Relaxed structures: RaIrPtO6

The Ir and Pt atoms of RaIrPtO6 were arranged in different patterns on the sites that they share. All patterns used one cell of 18 atoms with 4 of these sites, and the atoms and the lattice relaxed.

RaIrPtO6 (P312), spin-polarized, relaxed in PBEsol (VASP):
{"group": "P312", "cell": {"a": 5.317, "c": 5.705}, "sites": [["Ir", "1d", "1/3", "2/3", 0.5], ["O", "6l", 0.0043, 0.3913, 0.3096], ["Pt", "1f", "2/3", "1/3", 0.5], ["Ra", "1a", 0, 0, 0]]}

RaIrPtO6 (P312), spin-polarized, relaxed in GAM (VASP) (doubtful):
{"group": "P312", "cell": {"a": 5.355, "c": 5.928}, "sites": [["Ir", "1b", 0, 0, 0.5], ["O", "6l", 0.3241, 0.0384, 0.6804], ["Pt", "1f", "2/3", "1/3", 0.5], ["Ra", "1c", "1/3", "2/3", 0]]}

RaIrPtO6 (P-31c), spin-polarized, relaxed in GAM (VASP) (doubtful):
{"group": "P-31c", "cell": {"a": 5.355, "c": 11.857}, "sites": [["Ir", "2d", "1/3", "2/3", 0.75], ["O", "12i", 0.0091, 0.3813, 0.8403], ["Pt", "2c", "1/3", "2/3", 0.25], ["Ra", "2b", 0, 0, 0]]}

RaIrPtO6 (P-31m), relaxed in GAM (VASP):
{"group": "P-31m", "cell": {"a": 5.366, "c": 11.702}, "sites": [["Ir", "2c", "1/3", "2/3", 0], ["O", "6k", 0, 0.3812, 0.5936], ["O", "6k", 0, 0.3961, 0.0916], ["Pt", "2d", "1/3", "2/3", 0.5], ["Ra", "2e", 0, 0, 0.2546]]}

RaIrPtO6 (P-31m), relaxed in r2SCAN (VASP):
{"group": "P-31m", "cell": {"a": 5.333, "c": 11.575}, "sites": [["Ir", "2c", "1/3", "2/3", 0], ["O", "6k", 0, 0.381, 0.5941], ["O", "6k", 0, 0.3966, 0.0932], ["Pt", "2d", "1/3", "2/3", 0.5], ["Ra", "2e", 0, 0, 0.2542]]}
